Relaxed structures: amorphous Hf30Zr30Ta28Ti12 oxide

A learned potential made each cell by melting and quenching, and DFT then relaxed it at 0 K.

A cell of the glass, with its volume free (Hf10O68Ta8Ti4Zr10), relaxed in r2SCAN+rVV10:
100
Lattice="10.903 0 0 0 10.903 0 0 0 10.903" pbc="T T T"
O 1.727 1.354 0.004
Zr 5.257 5.771 0.032
O 3.971 2.474 0.18
Hf 5.326 8.842 0.365
Ta 9.751 5.375 0.459
O 7.808 5.096 0.573
O 7.012 2.259 0.928
O 10.124 7.118 1.01
Ta 9.526 9.024 1.101
Ti 1.055 0.149 1.253
O 2.163 3.883 1.476
O 5.084 4.653 1.594
O 5.572 7.166 1.638
O 10.409 4.372 1.807
Zr 6.617 0.398 1.921
O 8.745 10.725 1.885
Zr 4.071 3.065 2.13
O 0.259 9.29 2.081
O 0.095 1.329 2.203
O 8.219 8.205 2.208
O 5.621 9.593 2.186
O 4.779 1.174 2.477
O 2.305 10.528 2.555
O 3.021 7.807 2.789
Zr 0.782 3.294 2.974
Ti 9.421 0.95 3.363
O 2.552 2.318 3.448
Ta 4.761 7.318 3.355
Hf 1.555 8.77 3.641
O 7.541 1.137 3.68
O 9.835 2.688 3.857
Zr 8.475 7.197 3.899
Hf 3.437 0.633 4.043
O 6.588 6.286 4
O 5.21 3.186 4.141
O 9.198 5.475 4.207
O 4.089 5.722 4.166
O 10.512 8.069 4.432
O 0.945 4.554 4.459
O 10.161 10.85 4.624
O 5.238 8.406 4.774
Ta 5.728 4.816 4.921
O 2.423 9.969 4.978
O 5.179 0.472 5.073
O 8.041 8.783 5.233
O 7.374 3.875 5.349
Hf 6.733 1.83 5.459
Zr 9.505 3.917 5.493
O 2.041 7.551 5.471
Hf 9.912 9.29 5.82
O 3.051 1.382 5.968
Zr 1.723 5.594 5.973
O 8.581 1.8 6.243
O 0.08 2.544 6.402
Zr 6.341 8.987 6.423
O 10.594 5.434 6.509
O 5.194 5.245 6.659
O 2.74 4.043 6.8
O 6.665 0.16 6.907
O 5.364 2.479 6.935
Hf 2.544 9.054 6.886
O 4.482 9.643 6.909
Ti 4.543 0.624 6.993
O 0.573 9.589 7.094
O 7.115 7.151 7.198
Hf 1.7 1.957 7.357
O 9.086 3.965 7.633
O 9.381 8.537 7.742
Zr 9.517 1.939 7.997
Zr 4.448 3.955 7.986
O 1.302 5.968 8.034
O 3.217 7.612 8.038
O 2.794 0.104 8.087
O 0.293 0.75 8.449
Ta 10.565 4.963 8.439
O 8.873 0 8.526
O 6.779 9.218 8.53
O 3.089 2.526 8.784
O 0.661 3.313 8.797
Ta 7.923 7.593 8.812
O 5.209 0.74 8.86
Ta 10.544 9.8 8.949
Ti 6.991 0.125 8.978
O 7.63 2.018 9.11
O 9.264 6.186 9.305
O 0.947 8.49 9.509
O 6.016 4.284 9.563
Hf 2.254 6.946 9.576
O 3.425 4.989 9.742
Hf 3.527 0.756 9.983
O 9.002 8.815 10.147
O 9.417 3.658 10.167
O 6.57 7.295 10.173
O 0.666 5.313 10.349
Hf 2.1 3.527 10.405
Ta 7.496 3.387 10.469
O 3.896 7.31 10.722
O 10.674 10.429 10.847
O 6.624 10.484 10.814
O 3.748 9.973 10.895

A cell of the glass, with its volume free (Hf9O69Ta10Ti4Zr9), relaxed in r2SCAN+rVV10:
101
Lattice="10.8984 0 0 0 10.8984 0 0 0 10.8984" pbc="T T T"
Zr 4.679 0.657 0.046
O 9.681 9.2 0.039
O 3.549 9.901 0.063
Hf 4.846 4.602 0.439
O 7.26 9.776 0.548
O 3.387 6.19 0.554
O 8.905 6.58 0.7
O 7.923 1.577 0.807
O 0.769 6.057 0.834
Ta 3.193 8.249 0.84
O 5.14 8.101 0.87
Ti 8.194 4.94 0.965
O 6.432 5.798 0.975
Ta 6.945 7.769 0.994
Ta 9.038 10.773 0.99
O 10.626 1.181 1.127
O 1.192 3.255 1.485
Hf 10.31 7.952 1.46
O 1.4 8.513 1.626
O 9.733 4.186 1.78
O 5.221 0.796 1.882
O 4.37 3.831 2.12
O 2.255 0.209 2.329
O 7.386 3.624 2.367
Ta 0.648 4.99 2.384
O 8.276 8.148 2.424
O 10.151 9.884 2.409
O 7.967 0.054 2.685
Ta 1.243 1.674 2.661
Hf 6.748 1.716 2.652
O 3.565 8.514 2.843
O 10.799 6.67 3.234
O 5.935 7.408 3.337
O 2.204 5.013 3.357
O 8.344 5.671 3.56
Zr 1.758 9.585 3.654
Ta 8.722 3.868 3.797
O 0.022 1.073 3.89
O 2.274 2.529 4.016
Hf 3.945 3.807 4.043
O 10.676 3.833 4.034
Hf 9.291 10.819 4.217
O 8.227 1.91 4.264
O 5.633 2.601 4.315
Zr 7.77 7.425 4.35
Ta 4.371 7.621 4.435
O 2.168 7.715 4.584
O 10.831 9.302 4.738
O 4.568 5.596 4.792
Ta 0.404 7.07 5.137
O 4.914 9.32 5.062
O 7.939 9.467 5.09
O 2.464 10.574 5.185
O 7.939 4.035 5.515
O 9.476 7.368 5.636
Hf 1.059 3.514 5.679
O 0.733 5.492 5.939
O 2.971 3.928 6.043
O 6.547 7.35 5.957
O 6.342 0.651 6.149
Ta 6.799 2.568 6.098
Ti 6.321 9.754 6.109
O 9.41 0.311 6.301
O 3.868 7.31 6.443
O 0.919 1.725 6.514
Zr 10.041 9.269 6.806
O 5.516 3.606 6.86
Hf 4.244 5.325 6.927
O 0.818 8.022 6.883
Hf 2.275 0.29 7.047
O 10.504 3.545 7.295
O 7.939 2.275 7.703
Zr 10.182 1.482 7.833
O 8.509 5.764 7.793
O 6.204 9.187 7.84
O 0.461 10.486 7.791
Zr 7.043 7.037 7.94
Zr 2.551 7.992 7.867
O 3.29 9.758 7.943
O 3.328 1.75 8.04
O 8.676 8.704 8.062
O 2.665 5.878 8.166
O 5.499 5.908 8.374
Hf 9.816 4.765 8.752
O 0.233 6.165 9.185
O 0.925 1.527 9.385
Ti 2.605 2.633 9.386
Zr 7.487 9.772 9.379
O 6.192 0.54 9.549
O 8.865 0.39 9.623
O 9.642 2.74 9.634
Zr 7.469 2.215 9.787
O 3.452 4.284 9.843
O 1.05 3.939 9.903
O 2.295 7.766 9.937
Ta 1.969 5.737 9.994
O 7.133 7.744 9.964
O 8.11 4.377 10.173
Ti 0.153 2.462 10.729
O 5.737 2.91 10.651
O 3.081 1.843 10.884

A cell of the glass, with its volume free (Hf10O68Ta8Ti4Zr10), relaxed in r2SCAN+rVV10:
100
Lattice="10.8825 0 0 0 10.8825 0 0 0 10.8825" pbc="T T T"
O 3.219 4.719 0.122
Ta 4.475 0.093 0.177
O 8.945 0.94 0.204
O 2.858 1.226 0.231
O 8.632 3.765 0.263
O 4.168 9.005 0.31
Zr 5.001 5.646 0.359
Ta 10.335 10.387 0.579
O 5.651 1.457 0.746
Hf 10.126 5.393 0.659
Hf 2.157 6.96 0.657
O 8.9 6.947 1.027
Zr 6.972 2.915 1.108
O 1.672 3.061 1.576
O 1.038 5.702 1.843
O 0.339 0.497 1.897
O 6.099 4.725 1.905
O 1.887 8.467 1.871
O 3.979 6.666 1.976
O 10.196 9.081 1.978
O 6.384 8.275 2.074
Ti 4.662 8.505 2.09
O 4.284 10.535 2.134
O 10.095 4.045 2.244
Zr 2.136 1.229 2.3
Zr 8.41 8.234 2.733
O 7.47 2.954 2.972
Ta 0.815 4.142 3.144
O 8.088 6.243 3.449
O 3.836 1.779 3.521
O 8.021 10.077 3.505
O 2.899 4.59 3.573
Hf 0.794 8.842 3.588
Ta 6.986 4.712 3.694
O 2.117 10.612 3.812
O 1.224 2.314 3.877
O 4.138 8.521 3.861
O 9.95 7.741 4.094
Hf 3.532 6.475 4.205
Zr 4.271 10.571 4.282
O 5.632 6.096 4.485
O 1.86 7.44 4.477
Ti 3.838 3.273 4.553
O 0.039 5.121 4.56
O 5.604 3.684 4.867
O 8.356 4.412 5.054
Hf 7.522 0.018 5.229
O 0.07 10.137 5.188
O 5.606 0.81 5.327
Ti 9.548 6.246 5.269
O 6.071 9.257 5.259
Hf 1.33 0.826 5.523
O 8.359 1.743 5.687
O 3.245 0.066 6.014
O 2.881 2.729 6.02
O 3.656 5.309 5.97
O 0.068 2.369 6.086
O 7.658 6.766 6.157
O 8.481 9.321 6.246
Ta 9.327 3.191 6.371
Zr 5.801 5.341 6.461
O 10.626 7.35 6.507
Ta 6.779 8.364 6.762
O 9.811 5.06 6.916
Hf 10.292 9.388 7.116
Zr 4.849 0.181 7.328
O 7.137 3.909 7.336
O 6.869 0.002 7.419
Ti 2.9 4.049 7.396
O 1.043 10.764 7.411
O 4.906 9.068 7.518
O 5.668 6.869 7.687
O 4.655 4.289 8.035
O 1.682 5.101 8.099
O 9.505 2.798 8.226
Zr 10.75 6.218 8.302
O 9.502 10.745 8.406
O 4.988 1.741 8.582
O 2.371 2.463 8.644
Ta 6.152 3.149 8.738
O 9.936 8.096 8.73
O 7.288 8.675 8.659
Hf 1.719 0.438 9.16
O 3.559 10.554 9.178
Hf 7.807 10.751 9.34
Zr 5.072 8.275 9.381
O 7.519 1.997 9.52
O 9.171 5.766 9.564
Ta 9.594 2.515 10.029
Hf 8.365 7.536 10.02
O 5.91 10.24 9.997
O 3.71 6.927 10.064
O 0.085 3.979 10.245
O 0.371 1.537 10.251
O 0.833 9.864 10.307
O 5.961 4.028 10.394
O 0.621 6.587 10.355
O 6.347 6.962 10.391
Zr 1.975 3.305 10.478
O 8.654 9.424 10.806

A cell of the glass, with its volume free (Hf9O67Ta10Ti3Zr9), relaxed in r2SCAN+rVV10:
98
Lattice="10.7531 0 0 0 10.7531 0 0 0 10.7531" pbc="T T T"
O 10.487 5.465 0.099
O 9.879 2.537 0.199
O 2.71 5.883 0.224
O 0.529 10.523 0.213
Ta 6.173 4.294 0.293
O 5.388 8.54 0.26
Hf 7.026 0.7 0.638
Ta 9.815 7.063 0.749
O 4.887 0.294 1.018
Zr 0.839 1.938 0.991
O 0.517 8.017 1.227
O 5.3 6.132 1.281
O 4.716 3.731 1.491
O 8.092 7.219 1.716
O 7.368 4.368 1.763
O 6.997 9.779 1.849
O 2.289 0.39 2.094
O 1.159 3.52 2.123
Hf 6.159 7.875 2.068
Zr 0.5 9.729 2.334
O 4.072 8.691 2.392
O 10.581 0.984 2.576
O 7.449 1.548 2.569
Ta 3.963 10.514 2.697
Ta 4.282 4.892 2.919
O 10.183 6.267 2.913
O 9.356 9.256 3.095
O 2.554 5.852 3.389
Hf 7.65 3.382 3.458
O 1.425 8.57 3.547
Zr 0.74 4.749 3.609
O 4.949 6.714 3.645
Zr 7.542 10.408 3.704
O 9.584 3.537 3.752
O 5.502 0.011 3.922
O 3.651 3.43 3.904
Ta 8.931 7.395 3.854
O 5.9 4.449 3.987
O 7.062 8.311 3.997
Hf 3.067 7.785 4.283
Hf 10.52 1.749 4.429
O 3.253 9.971 4.464
O 7.877 5.982 4.597
O 1.219 3.109 4.846
O 8.791 0.721 4.872
O 0.672 0.24 5.421
O 6.94 2.608 5.405
Hf 4.945 3.184 5.435
Zr 6.085 6.59 5.432
O 9.749 7.964 5.404
O 4.679 8.264 5.615
O 4.233 1.344 5.713
O 0.493 5.404 5.744
Ta 4.571 10.302 5.916
O 4.398 5.217 6.023
O 2.11 7.559 6.063
O 6.538 10.596 6.336
O 9.934 2.461 6.369
Zr 8.148 1.46 6.735
Zr 0.811 3.657 6.789
Hf 0.158 7.137 6.803
O 7.015 7.8 6.879
O 2.861 10.205 6.996
Ti 1.142 0.191 7.1
O 6.477 5.269 7.206
O 2.007 1.986 7.398
O 4.641 3.044 7.446
O 9.411 6.28 7.734
O 0.645 9.164 7.835
Zr 2.734 8.339 7.885
O 8.549 10.339 7.916
Ta 4.687 4.973 8.001
O 4.87 9.424 7.987
Ta 6.872 9.386 8.031
O 2.539 4.42 8.053
O 3.97 6.749 8.343
O 8.195 2.511 8.406
O 0.025 0.784 8.506
Zr 7.662 6.378 8.488
O 1.311 6.783 8.538
O 10.651 4.001 8.619
Ta 3.203 2.497 8.857
O 7.266 8.133 9.358
O 3.569 0.804 9.481
Ta 10.081 10.113 9.548
Ti 9.164 3.462 9.584
O 5.757 5.782 9.611
O 6.287 10.66 9.565
O 4.506 3.801 9.66
Hf 1.391 5.163 9.718
O 3.165 8.759 9.889
O 7.99 4.881 9.95
O 9.699 8.18 9.971
Ti 4.583 10.07 10.07
O 1.928 2.993 10.203
Hf 4.215 6.999 10.429
O 8.706 0.052 10.584
O 6.712 2.554 10.675

A cell of the glass, with its volume free (Hf10O68Ta8Ti4Zr10), relaxed in r2SCAN+rVV10:
100
Lattice="10.8089 0 0 0 10.8089 0 0 0 10.8089" pbc="T T T"
O 8.174 4.944 0.124
O 7.522 2.031 0.163
Ti 6.446 5.458 0.205
O 5.183 4.011 0.445
O 6.526 7.277 0.415
O 2.584 7.929 0.458
Ti 9.303 9.35 0.538
Ta 1.924 5.961 0.71
O 1.578 1.517 1.029
O 4.554 10.718 0.999
O 9.681 0.209 1.1
Hf 6.484 0.569 1.106
O 7.258 9.477 1.085
O 1.034 4.58 1.597
Ta 10.652 1.723 1.838
O 9.067 7.974 1.827
O 9.506 3.174 2.02
Hf 3.406 1.151 2.077
O 5.411 2.122 2.085
O 3.36 5.545 2.101
O 1.032 7.115 2.117
Ti 4.67 4.201 2.214
O 6.196 5.547 2.222
Ta 2.598 8.546 2.297
O 2.207 10.319 2.407
O 3.144 3.129 2.52
Hf 7.063 7.63 2.535
O 4.346 8.237 2.916
O 7.051 0.43 3.146
O 7.421 3.278 3.414
Zr 10.258 7.283 3.393
O 9.768 1.004 3.491
O 0.757 2.557 3.53
Hf 1.825 4.384 3.48
O 8.418 6.294 3.504
O 4.315 0.822 3.888
Ta 6.129 1.875 4.022
Hf 9.383 2.941 4.142
O 5.115 3.856 4.052
O 2.012 8.149 4.097
O 7.598 8.825 4.052
O 10.327 9.227 4.06
O 10.783 5.114 4.239
Hf 6.96 5.033 4.344
O 6.013 6.865 4.441
Zr 8.685 10.462 4.576
O 3.078 5.681 4.701
Hf 3.907 7.63 4.928
O 7.898 1.669 5.223
O 1.978 0.247 5.257
O 2.512 3.254 5.346
O 8.579 4.339 5.42
O 10.735 7.257 5.529
O 5.277 9.184 5.505
Zr 0.88 9.216 5.75
Zr 4.044 10.739 5.808
O 5.501 1.665 5.859
Ta 1.217 1.921 5.881
O 10.429 2.855 5.93
Zr 4.172 4.503 5.952
Ta 9.931 5.61 6.054
Zr 6.925 8.001 6.106
O 10.364 0.12 6.166
O 6.218 4.324 6.185
O 2.885 8.911 6.237
O 8.276 9.476 6.435
O 4.68 6.588 6.542
O 8.361 6.575 6.454
Hf 7.031 2.573 7.162
O 0.224 5.168 7.5
O 1.734 1.833 7.624
O 4.221 0.277 7.691
O 7.991 0.892 7.831
O 3.406 4.728 7.798
O 0.224 8.984 7.753
Ta 9.37 10.468 7.911
O 6.399 7.887 8.082
O 2.413 7.109 8.252
O 5.498 2.787 8.366
O 8.372 3.421 8.548
Hf 4.465 6.863 8.525
Ti 1.66 5.341 8.64
O 10.525 0.629 8.962
O 5.716 5.47 9.309
Zr 1.396 8.554 9.374
O 1.857 3.708 9.525
Zr 4.144 3.669 9.494
O 4.527 8.657 9.545
O 8.601 9.334 9.469
O 2.131 10.409 9.634
Zr 4.17 10.761 9.582
Zr 1.348 1.673 9.69
Hf 6.623 8.826 9.863
O 6.213 10.771 9.893
O 0.745 6.273 10.004
O 3.307 5.648 10.146
O 3.526 1.836 10.187
Ta 8.728 3.236 10.341
O 10.47 2.543 10.639
O 0.053 8.787 10.794

A cell of the glass, with its volume free (Hf9O69Ta10Ti4Zr9), relaxed in r2SCAN+rVV10:
101
Lattice="10.9197 0 0 0 10.9197 0 0 0 10.9197" pbc="T T T"
Zr 9.753 4.098 0.032
O 6.172 9.696 0.083
Zr 2.55 8.98 0.213
O 9.965 10.793 0.172
O 10.735 2.208 0.377
O 2.64 4.311 0.695
Ta 10.286 8.781 0.66
O 7.93 3.44 0.838
Zr 3.816 2.562 0.931
Ti 1.378 5.516 1.254
O 2.029 7.247 1.334
O 7.597 0.748 1.441
O 2.585 1.061 1.403
O 0.898 9.748 1.352
O 8.53 9.307 1.514
Hf 0.599 0.951 1.723
O 5.281 3.969 1.845
O 10.681 4.402 1.822
O 10.194 7.311 1.784
O 3.572 9.177 1.943
Ta 6.723 2.51 2.155
O 7.242 6.377 2.225
O 5.075 1.41 2.255
O 10.172 0.177 3.02
O 1.115 2.437 3.162
O 1.501 5.56 3.163
Zr 4.494 10.489 3.178
Hf 8.069 10.503 3.221
Hf 5.939 5.361 3.313
Zr 8.738 7.076 3.278
O 7.197 3.804 3.426
Zr 2.589 7.64 3.364
O 6.267 9.779 3.499
O 4.133 6.287 3.563
O 7.306 1.417 3.795
Ta 0.02 4.268 3.782
O 0.981 8.818 3.931
O 9.582 2.968 4.114
O 9.115 8.877 4.066
O 9.782 5.678 4.23
O 3.331 3.597 4.333
O 3.614 0.86 4.465
O 3.676 9.069 4.555
O 6.969 7.031 4.731
Ta 10.77 10.064 4.665
Ta 2.292 2.087 4.777
O 0.964 0.587 5.034
O 8.851 0.067 5.219
Ta 8.4 2.14 5.342
O 5.478 4.868 5.325
Hf 3.474 5.306 5.381
O 2.331 6.985 5.368
O 0.909 3.845 5.463
O 7.368 3.406 6.112
Hf 3.315 8.53 6.439
O 4.56 6.885 6.539
Ta 6.428 7.351 6.47
O 10.596 9.562 6.535
O 9.826 2.099 6.63
O 2.382 2.218 6.746
O 7.385 0.93 6.956
O 7.998 8.324 7.133
O 5.356 9.062 7.146
Zr 5.836 4.126 7.232
Hf 8.668 10.206 7.159
O 2.653 10.369 7.196
O 3.765 4.565 7.3
Zr 0.493 2.998 7.396
O 7.145 5.87 7.455
O 5.076 2.2 7.633
O 1.69 8.052 7.709
O 9.888 6.587 8.148
Zr 3.222 1.12 8.343
O 1.332 4.679 8.272
Hf 0.953 9.883 8.299
O 0.877 1.291 8.532
Ti 6.529 1.321 8.498
O 9.937 10.602 8.645
O 7.141 3.185 8.724
Hf 0.871 6.576 8.86
O 7.322 10.27 8.869
O 4.957 0.22 9.011
Ta 8.256 6.886 8.992
O 10.069 3.167 9.125
O 6.434 7.569 9.114
Ta 5.525 9.226 9.185
Hf 3.217 4.603 9.275
O 5.245 4.777 9.48
Ti 10.122 1.336 9.663
O 3.907 8.564 9.711
O 3.21 2.58 9.81
O 2.615 6.363 9.819
O 2.209 10.535 9.794
O 8.226 1.281 9.874
O 0.583 8.433 10.017
O 8.163 5.366 10.106
O 8.841 8.366 10.135
Ti 6.618 3.876 10.297
O 0.139 5.647 10.631
O 5.741 2.364 10.867
Ta 7.898 10.48 10.864
